Relaxed structures: Fm-3m K2Se(111) on Pm-3m SrTiO3(100)

3 cells of K2Se(111) on 5 of SrTiO3(100), with [10-1] along [011]; the film is strained by +2.2% and −1.7% in the plane and −0.1% along its normal. The learned potential PET-MAD placed the film on the substrate, for up to three pairs of terminations. DFT then relaxed up to 6 Å on each side of the interface, with the rest of the substrate held and the rest of the film rigid, and the same atoms of each slab alone.

The interface (30 K, 75 O, 15 Se, 25 Sr and 25 Ti atoms), relaxed in r2SCAN+rVV10:
170
Lattice="3.902 3.902 0 -11.7059 7.804 0 0 0 53.76" pbc="T T F"
O -1.954 1.948 7.138
O 1.948 1.948 7.138
O -5.856 5.85 7.138
O -1.954 5.85 7.138
O -5.856 9.752 7.138
Sr -3.898 3.904 7.346
Sr 0.004 3.904 7.346
Sr -11.702 7.806 7.346
Sr -7.8 7.806 7.346
Sr -3.898 7.806 7.346
Ti -1.95 1.952 9.038
Ti 1.952 1.952 9.038
Ti -5.852 5.854 9.038
Ti -1.95 5.854 9.038
Ti -5.852 9.756 9.038
O -0.001 1.949 9.084
O -1.952 3.9 9.083
O 1.95 3.9 9.083
O -7.805 5.851 9.084
O -3.903 5.851 9.084
O -0.001 5.851 9.084
O -9.756 7.802 9.083
O -5.854 7.802 9.083
O -1.952 7.802 9.083
O -7.805 9.753 9.084
O -1.952 1.949 11.049
O 1.95 1.949 11.049
O -5.854 5.851 11.049
O -1.952 5.851 11.049
O -5.854 9.753 11.049
Sr 0.002 0.001 11.092
Sr -3.9 3.903 11.092
Sr 0.002 3.903 11.092
Sr -7.802 7.805 11.092
Sr -3.9 7.805 11.092
Ti -1.951 1.951 12.984
O 0 1.951 12.984
Ti 1.951 1.951 12.984
O -5.853 3.902 12.984
O -1.951 3.902 12.984
O 1.951 3.902 12.984
O -7.804 5.853 12.984
Ti -5.853 5.853 12.984
O -3.902 5.853 12.984
Ti -1.951 5.853 12.984
O 0 5.853 12.984
O -9.755 7.804 12.984
O -5.853 7.804 12.984
O -7.804 9.755 12.984
Ti -5.853 9.755 12.984
Sr 0 0 14.935
O -1.951 1.951 14.935
O 1.951 1.951 14.935
Sr -3.902 3.902 14.935
Sr 0 3.902 14.935
O -5.853 5.853 14.935
O -1.951 5.853 14.935
Sr -7.804 7.804 14.935
Sr -3.902 7.804 14.935
O -5.853 9.755 14.935
Ti -1.951 1.951 16.886
O 0 1.951 16.886
Ti 1.951 1.951 16.886
O -5.853 3.902 16.886
O -1.951 3.902 16.886
O 1.951 3.902 16.886
O -7.804 5.853 16.886
Ti -5.853 5.853 16.886
O -3.902 5.853 16.886
Ti -1.951 5.853 16.886
O 0 5.853 16.886
O -9.755 7.804 16.886
O -5.853 7.804 16.886
O -7.804 9.755 16.886
Ti -5.853 9.755 16.886
Sr 0 0 18.837
O -1.951 1.951 18.837
O 1.951 1.951 18.837
Sr -3.902 3.902 18.837
Sr 0 3.902 18.837
O -5.853 5.853 18.837
O -1.951 5.853 18.837
Sr -7.804 7.804 18.837
Sr -3.902 7.804 18.837
O -5.853 9.755 18.837
Ti 1.89 1.961 20.738
Ti -5.868 5.825 20.741
O -7.789 5.87 20.737
O -5.836 7.806 20.716
Ti -5.885 9.733 20.721
O 0.01 1.945 20.752
O -5.848 3.918 20.812
O -1.927 3.922 20.803
O 1.966 3.906 20.774
Ti -1.951 5.816 20.788
O -3.886 5.863 20.828
O 0.008 5.886 20.799
O -9.744 7.806 20.815
O -7.791 9.753 20.803
Ti -1.981 1.941 20.873
O 1.895 2.024 22.706
O -5.916 5.95 22.73
Sr -7.83 7.766 22.691
O -5.759 9.631 22.679
O -1.906 1.967 22.782
Sr 3.8 3.944 22.801
O -1.886 5.865 22.793
Sr -3.892 7.757 22.783
Sr -3.859 3.833 22.891
Sr -0.043 3.906 22.996
Ti -5.957 5.864 24.544
O -9.742 7.779 24.474
Ti -9.753 9.617 24.492
Ti -5.923 9.696 24.456
O -7.785 9.766 24.497
O -3.888 5.9 24.628
O -5.792 3.994 24.657
Ti -2.043 5.848 24.659
O -7.801 5.885 24.714
O 0.102 1.972 24.762
O 1.996 3.913 24.764
O -1.91 4.018 24.814
O 0.098 5.923 24.801
O -5.818 7.849 24.758
Ti -1.967 1.826 24.969
K -3.983 4.008 26.745
K 1.149 2.794 27.212
K -4.965 8.959 27.233
Se -1.81 1.843 27.699
Se -2.886 6.829 28.062
Se -8.234 8.291 28.116
K -0.849 4.781 29.025
K -7.301 11.255 28.95
K -5.968 6.027 29.103
K -1.715 1.758 31.204
K -3.009 6.961 31.299
K -8.225 8.274 31.309
Se -0.83 4.779 32.347
Se -6.032 6.08 32.347
Se -7.333 11.283 32.347
K 1.353 2.597 33.447
K -3.85 3.897 33.447
K -5.151 9.1 33.447
K -0.843 4.794 35.652
K -6.045 6.095 35.652
K -7.346 11.297 35.652
Se 1.338 2.612 36.751
Se -3.865 3.912 36.751
Se -5.165 9.115 36.751
K -1.682 1.73 37.85
K -2.983 6.932 37.85
K -8.185 8.233 37.85
K 1.325 2.626 40.055
K -3.877 3.927 40.055
K -5.178 9.129 40.055
Se -1.697 1.744 41.154
Se -2.998 6.947 41.154
Se -8.2 8.248 41.154
K -0.815 4.765 42.253
K -6.018 6.065 42.253
K -7.318 11.268 42.253
K -1.711 1.774 44.44
K -3.012 6.977 44.44
K -8.215 8.277 44.44
Se -0.838 4.79 45.568
Se -6.041 6.091 45.568
Se -7.341 11.294 45.568
K 1.338 2.614 46.637
K -3.865 3.915 46.637
K -5.165 9.117 46.637

The strained slab of Fm-3m K2Se(111) alone (30 K and 15 Se atoms), relaxed in r2SCAN+rVV10:
45
Lattice="3.902 3.902 0 -11.7059 7.804 0 0 0 33.6" pbc="T T F"
K 1.337 2.614 6.918
K -3.862 3.914 6.916
K -5.164 9.12 6.912
Se -1.688 1.737 8.001
Se -2.989 6.939 8.006
Se -8.188 8.244 8.005
K -0.806 4.765 9.129
K -6.011 6.066 9.129
K -7.312 11.268 9.132
K -1.717 1.771 11.318
K -3.017 6.973 11.318
K -8.221 8.275 11.318
Se -0.834 4.791 12.398
Se -6.037 6.092 12.398
Se -7.338 11.294 12.398
K 1.348 2.609 13.497
K -3.855 3.909 13.497
K -5.155 9.112 13.497
K -0.847 4.806 15.702
K -6.05 6.107 15.702
K -7.35 11.309 15.702
Se 1.333 2.624 16.801
Se -3.869 3.924 16.801
Se -5.17 9.127 16.801
K -1.687 1.742 17.9
K -2.987 6.944 17.9
K -8.19 8.245 17.9
K 1.321 2.638 20.105
K -3.882 3.939 20.105
K -5.183 9.141 20.105
Se -1.702 1.756 21.204
Se -3.002 6.959 21.204
Se -8.205 8.26 21.204
K -0.82 4.777 22.303
K -6.022 6.077 22.303
K -7.323 11.28 22.303
K -1.716 1.786 24.49
K -3.016 6.989 24.49
K -8.219 8.29 24.49
Se -0.843 4.802 25.618
Se -6.045 6.103 25.618
Se -7.346 11.306 25.618
K 1.333 2.626 26.688
K -3.869 3.927 26.688
K -5.17 9.13 26.688

The interface (30 K, 75 O, 15 Se, 25 Sr and 25 Ti atoms), relaxed in r2SCAN+rVV10:
170
Lattice="3.902 3.902 0 -11.7059 7.804 0 0 0 53.76" pbc="T T F"
O 0.046 1.979 7.132
O -5.815 3.936 7.126
O -1.913 3.936 7.126
O 1.989 3.936 7.126
O -7.758 5.881 7.132
O -3.856 5.881 7.132
O 0.046 5.881 7.132
O -9.717 7.838 7.126
O -5.815 7.838 7.126
O -7.758 9.783 7.132
Ti -2.012 1.905 7.22
Ti 1.89 1.905 7.22
Ti -5.914 5.807 7.22
Ti -2.012 5.807 7.22
Ti -5.914 9.709 7.22
Sr -3.937 3.886 8.96
Sr -0.035 3.886 8.96
Sr 3.867 3.886 8.96
Sr -7.839 7.788 8.96
Sr -3.937 7.788 8.96
O -1.932 1.957 9.06
O -5.834 5.859 9.06
O -1.932 5.859 9.06
O -9.736 9.761 9.06
O -5.834 9.761 9.06
Ti -1.994 1.948 11.028
Ti 1.908 1.948 11.028
O 0.022 1.952 11.011
O -5.825 3.902 11.011
O -1.923 3.903 11.011
O 1.979 3.903 11.011
Ti -5.896 5.85 11.028
Ti -1.994 5.85 11.028
O -7.782 5.854 11.011
O -3.88 5.854 11.011
O 0.022 5.854 11.011
O -9.727 7.804 11.011
O -5.825 7.804 11.011
O -7.782 9.755 11.011
Ti -5.896 9.752 11.028
Sr 0 0 12.95
O -1.951 1.951 12.95
O 1.951 1.951 12.95
Sr -3.902 3.902 12.95
Sr 0 3.902 12.95
O -5.853 5.853 12.95
O -1.951 5.853 12.95
Sr -7.804 7.804 12.95
Sr -3.902 7.804 12.95
O -5.853 9.755 12.95
Ti -1.951 1.951 14.901
O 0 1.951 14.901
Ti 1.951 1.951 14.901
O -5.853 3.902 14.901
O -1.951 3.902 14.901
O 1.951 3.902 14.901
O -7.804 5.853 14.901
Ti -5.853 5.853 14.901
O -3.902 5.853 14.901
Ti -1.951 5.853 14.901
O 0 5.853 14.901
O -9.755 7.804 14.901
O -5.853 7.804 14.901
O -7.804 9.755 14.901
Ti -5.853 9.755 14.901
Sr 0 0 16.852
O -1.951 1.951 16.852
O 1.951 1.951 16.852
Sr -3.902 3.902 16.852
Sr 0 3.902 16.852
O -5.853 5.853 16.852
O -1.951 5.853 16.852
Sr -7.804 7.804 16.852
Sr -3.902 7.804 16.852
O -5.853 9.755 16.852
Ti -1.951 1.951 18.803
O 0 1.951 18.803
Ti 1.951 1.951 18.803
O -5.853 3.902 18.803
O -1.951 3.902 18.803
O 1.951 3.902 18.803
O -7.804 5.853 18.803
Ti -5.853 5.853 18.803
O -3.902 5.853 18.803
Ti -1.951 5.853 18.803
O 0 5.853 18.803
O -9.755 7.804 18.803
O -5.853 7.804 18.803
O -7.804 9.755 18.803
Ti -5.853 9.755 18.803
O 1.95 1.96 20.731
Sr -3.909 3.902 20.702
Sr 0.006 3.92 20.695
O -1.945 5.84 20.738
Sr -11.693 7.81 20.7
Sr -7.811 7.79 20.697
Sr -3.918 7.788 20.711
O -1.941 1.971 20.751
O -5.883 5.864 20.755
O -5.829 9.734 20.754
O -1.947 7.784 22.644
O -7.798 9.743 22.623
Ti -1.906 1.989 22.723
O 0.037 2.005 22.694
Ti 1.981 1.981 22.735
O -1.934 3.919 22.699
O 2.002 3.942 22.688
O -3.927 5.847 22.699
O 0.026 5.867 22.743
O -9.757 7.805 22.712
Ti -5.894 9.725 22.747
O -7.836 5.8 22.756
Ti -5.893 5.787 22.758
Ti -1.984 5.861 22.756
O -5.906 7.769 22.773
Sr 0.092 4.005 24.412
Sr -7.883 7.743 24.409
Sr 0.045 0.086 24.467
Sr -3.875 3.844 24.458
Sr -4.048 7.708 24.532
O -2.008 5.88 24.635
O -9.646 9.827 24.617
O -1.839 2.005 24.669
O -5.869 5.7 24.68
O -5.969 9.77 24.675
K -7.24 9.587 27.095
K -1.127 2.761 27.167
K -5.933 4.607 27.158
Se -0.105 6.003 28.049
Se -5.011 7.535 28.057
Se -10.475 8.58 28.079
K 2.082 3.767 29.148
K -3.005 5.198 29.145
K -8.139 6.605 29.188
K -0.026 6.099 31.345
K -5.188 7.425 31.354
K -10.466 8.671 31.366
Se 2.159 3.913 32.453
Se -3.043 5.214 32.453
Se -8.246 6.514 32.453
K -0.861 3.031 33.553
K -6.063 4.332 33.553
K -7.364 9.535 33.553
K 2.147 3.928 35.757
K -3.056 5.228 35.757
K -8.258 6.529 35.757
Se -0.875 3.046 36.856
Se -6.078 4.347 36.856
Se -7.379 9.549 36.856
K 0.007 6.066 37.956
K -5.196 7.367 37.956
K -10.399 8.668 37.956
K -0.888 3.061 40.16
K -6.091 4.361 40.16
K -7.391 9.564 40.16
Se -0.008 6.081 41.259
Se -5.211 7.381 41.259
Se -10.414 8.682 41.259
K 2.174 3.898 42.359
K -3.028 5.199 42.359
K -8.231 6.5 42.359
K -0.023 6.111 44.545
K -5.225 7.411 44.545
K -10.428 8.712 44.545
Se 2.151 3.924 45.673
Se -3.051 5.225 45.673
Se -8.254 6.525 45.673
K -0.875 3.049 46.743
K -6.078 4.349 46.743
K -7.378 9.552 46.743
